Relaxed surfaces of Pt11Pd4Hg2Te2Bi12 (R-3m)

Miller indices refer to the conventional cell with roughly a = 4.3 Å, c = 128.6 Å. A slab's termination, or an adsorbate's site, needn't be the most stable one. Unless it was free, the lattice is the bulk crystal's, which may come from another functional.

A (0001) slab (12 Bi, 2 Hg, 4 Pd, 11 Pt and 2 Te atoms), relaxed in RPBE:
31
Lattice="4.4285 0 0 -2.2143 3.8352 0 0 0 56.5885" pbc="T T F"
Hg 0 0 7.17
Pd 0 2.557 8.569
Te 2.214 1.278 10.024
Pt 0 2.557 11.313
Bi 0 0 12.719
Pt 0 2.557 14.135
Bi 2.214 1.278 15.579
Pt 0 2.557 16.96
Bi 0 0 18.354
Pd 0 2.557 19.799
Bi 2.214 1.278 21.249
Pt 0 2.557 22.648
Bi 0 0 24.051
Pt 0 2.557 25.479
Bi 2.214 1.278 26.878
Pt 0 2.557 28.294
Bi 0 0 29.711
Pt 0 2.557 31.109
Bi 2.214 1.278 32.537
Pt 0 2.557 33.941
Bi 0 0 35.339
Pd 0 2.557 36.789
Bi 2.214 1.278 38.234
Pt 0 2.557 39.628
Bi 0 0 41.009
Pt 0 2.557 42.454
Bi 2.214 1.278 43.87
Pt 0 2.557 45.276
Te 0 0 46.565
Pd 0 2.557 48.019
Hg 2.214 1.278 49.418

A (0001) slab with O added as an adsorbate (36 Bi, 6 Hg, 1 O, 12 Pd, 33 Pt and 6 Te atoms), relaxed in RPBE with the first 84 atoms held:
94
Lattice="0 7.6704 0 -6.6428 3.8352 0 0 0 56.5885" pbc="T T F"
Hg 0 0 5.92
Hg -2.214 3.835 5.92
Hg -4.429 7.67 5.92
Pd -4.429 2.557 7.319
Pd 0 2.557 7.319
Pd -2.214 6.392 7.319
Te -2.214 1.278 8.774
Te -4.429 5.114 8.774
Te 0 5.114 8.774
Pt -4.429 2.557 10.063
Pt 0 2.557 10.063
Pt -2.214 6.392 10.063
Bi 0 0 11.469
Bi -2.214 3.835 11.469
Bi -4.429 7.67 11.469
Pt -4.429 2.557 12.885
Pt 0 2.557 12.885
Pt -2.214 6.392 12.885
Bi -2.214 1.278 14.329
Bi -4.429 5.114 14.329
Bi 0 5.114 14.329
Pt -4.429 2.557 15.71
Pt 0 2.557 15.71
Pt -2.214 6.392 15.71
Bi 0 0 17.104
Bi -2.214 3.835 17.104
Bi -4.429 7.67 17.104
Pd -4.429 2.557 18.549
Pd 0 2.557 18.549
Pd -2.214 6.392 18.549
Bi -2.214 1.278 19.999
Bi -4.429 5.114 19.999
Bi 0 5.114 19.999
Pt -4.429 2.557 21.398
Pt 0 2.557 21.398
Pt -2.214 6.392 21.398
Bi 0 0 22.801
Bi -2.214 3.835 22.801
Bi -4.429 7.67 22.801
Pt -4.429 2.557 24.229
Pt 0 2.557 24.229
Pt -2.214 6.392 24.229
Bi -2.214 1.278 25.628
Bi -4.429 5.114 25.628
Bi 0 5.114 25.628
Pt -4.429 2.557 27.044
Pt 0 2.557 27.044
Pt -2.214 6.392 27.044
Bi 0 0 28.461
Bi -2.214 3.835 28.461
Bi -4.429 7.67 28.461
Pt -4.429 2.557 29.859
Pt 0 2.557 29.859
Pt -2.214 6.392 29.859
Bi -2.214 1.278 31.287
Bi -4.429 5.114 31.287
Bi 0 5.114 31.287
Pt -4.429 2.557 32.691
Pt 0 2.557 32.691
Pt -2.214 6.392 32.691
Bi 0 0 34.089
Bi -2.214 3.835 34.089
Bi -4.429 7.67 34.089
Pd -4.429 2.557 35.539
Pd 0 2.557 35.539
Pd -2.214 6.392 35.539
Bi -2.214 1.278 36.984
Bi -4.429 5.114 36.984
Bi 0 5.114 36.984
Pt -4.429 2.557 38.378
Pt 0 2.557 38.378
Pt -2.214 6.392 38.378
Bi 0 0 39.759
Bi -2.214 3.835 39.759
Bi -4.429 7.67 39.759
Pt -4.429 2.557 41.204
Pt 0 2.557 41.204
Pt -2.214 6.392 41.204
Bi -2.214 1.278 42.62
Bi -4.429 5.114 42.62
Bi 0 5.114 42.62
Pt -4.429 2.557 44.026
Pt 0 2.557 44.026
Pt -2.214 6.392 44.026
Te -0.006 0.003 45.049
Te -2.216 3.836 45.341
Te -4.43 7.672 45.341
Pd -4.012 2.316 46.769
Pd -2.641 6.145 46.769
Pd -6.642 6.885 46.769
O -0.043 0.025 46.981
Hg -4.604 4.998 48.329
Hg -6.631 9.158 48.329
Hg -2.07 1.195 48.373
